Relaxed structures from a DFT study of the reaction C5H9O2* + H* → tBuCOOH at a full inhibitor layer of pivalic acid (bound by tBuCOOH + OH* → C5H9O2* + H2O; 0.7 per nm²) on methylated amorphous SiO2 (a model of SiOCH), with 2.8 Si-CH3 and 1.4 OH per nm²

They can include metastable forms and reference structures, such as a clean host or a free molecule. Learned potentials proposed many of the starting structures, and made any amorphous part.

A slab (C4H18O55Si29), relaxed in r2SCAN+rVV10 with the first 34 atoms held:
106
Lattice="12.0481 0 0 -0.1842 12.0409 0 0 0 30" pbc="T T F"
H 6.495 8.504 6
H 1.397 2.37 6.221
H 5.891 4.253 6.189
H 11.44 11.547 6.235
O 0.269 11.591 6.618
O 0.771 2.226 6.933
O 8.161 3.645 7.092
H 10.633 4.226 7.212
Si 6.606 3.958 7.436
Si 6.571 8.685 7.449
Si 0.771 0.764 7.654
O 7.192 10.182 7.744
H 2.94 4.14 7.884
Si 9.444 3.98 8.027
O 5.941 2.668 8.148
O 7.549 7.546 8.092
O 5.076 8.57 8.086
O 2.237 0.405 8.21
O 6.488 5.182 8.481
O 9.145 0.083 8.704
O 11.695 0.874 8.784
O 9.067 5.368 8.81
O 3.884 10.753 8.875
O 9.703 2.679 8.951
Si 7.654 6.183 8.968
Si 7.948 10.878 9.001
Si 3.326 0.06 9.346
Si 10.2 1.178 9.301
Si 4.285 9.267 9.312
O 8.806 9.659 9.647
O 2.968 8.441 9.835
O 6.863 11.426 10.101
O 5.329 9.28 10.562
O 2.308 11.819 10.685
Si 3.103 4.291 9.337
O 3.168 5.885 9.47
O 4.468 1.143 9.629
Si 5.39 2.45 9.651
O 4.459 3.705 10.026
O 1.869 3.612 10.143
O 7.301 6.438 10.516
Si 2.873 7.014 10.559
O 6.623 2.305 10.706
O 10.342 1.16 10.891
O 1.386 6.727 11.144
Si 9.131 9.421 11.224
O 11.736 3.378 11.477
O 10.599 10 11.498
O 8.966 3.239 11.634
Si 1.316 3.352 11.644
O 4.088 7.076 11.637
Si 7.079 11.492 11.73
Si 10.427 2.52 11.791
O 8.977 7.918 11.752
Si 7.578 2.467 11.992
Si 7.656 6.987 11.997
Si 4.978 8.415 11.95
Si 1.909 0.287 12.103
O 8.068 10.294 12.093
O 1.884 1.926 12.191
O 8.196 0.821 12.311
O 0.193 11.864 12.275
O 6.402 7.904 12.527
O 1.707 4.607 12.617
Si 1.101 6.14 12.636
O 5.816 11.558 12.697
Si 11.275 10.694 12.787
O 4.078 9.32 12.937
O 7.974 5.81 13.021
O 11.631 6.074 13.187
O 2.57 11.559 13.231
O 10.512 1.936 13.289
O 6.829 2.849 13.313
O 0.033 9.527 13.535
O 1.795 7.289 13.564
Si 9.47 0.777 13.691
O 10.076 11.411 13.684
Si 3.305 10.313 13.976
Si 0.996 8.492 14.352
Si 5.837 11.641 14.417
Si 8.294 5.429 14.61
H 6.821 9.437 14.678
O 8.444 3.842 14.81
Si 11.291 6.233 14.816
O 2.219 9.451 14.85
H 8.125 10.604 14.839
O 6.157 1.111 14.852
O 8.613 1.271 14.912
Si 7.331 2.438 14.931
O 4.408 11.002 14.908
O 9.69 6.239 14.963
C 7.076 10.428 15.059
H 5.979 5.811 15.347
O -0.046 7.667 15.297
H 11.572 3.901 15.446
H 6.942 7.285 15.461
H 1.066 4.763 15.6
C 6.959 6.206 15.622
C -0.012 4.841 15.755
H 6.966 10.407 16.147
H 5.692 3.441 16.45
C 6.659 2.949 16.592
H 7.105 6.029 16.689
H 11.86 4.965 16.826
H 7.311 3.629 17.134
H 6.461 2.062 17.194
